Relaxed crystal structures

Rb3AlAs2 (Ibam), relaxed in r2SCAN+rVV10:
{"group": "Ibam", "cell": {"a": 8.094, "b": 14.821, "c": 6.715}, "sites": [["Rb", "4a", 0, 0, 0.25], ["Rb", "8j", 0.2122, 0.321, 0], ["Al", "4b", 0.5, 0, 0.25], ["As", "8j", 0.1714, 0.5887, 0]]}

RbAg2As (P4/nmm), relaxed in r2SCAN+rVV10:
{"group": "P4/nmm", "origin": 2, "cell": {"a": 5.937, "c": 6.439}, "sites": [["Rb", "2b", 0.75, 0.25, 0.5], ["Ag", "4d", 0, 0, 0], ["As", "2c", 0.25, 0.25, 0.2244]]}
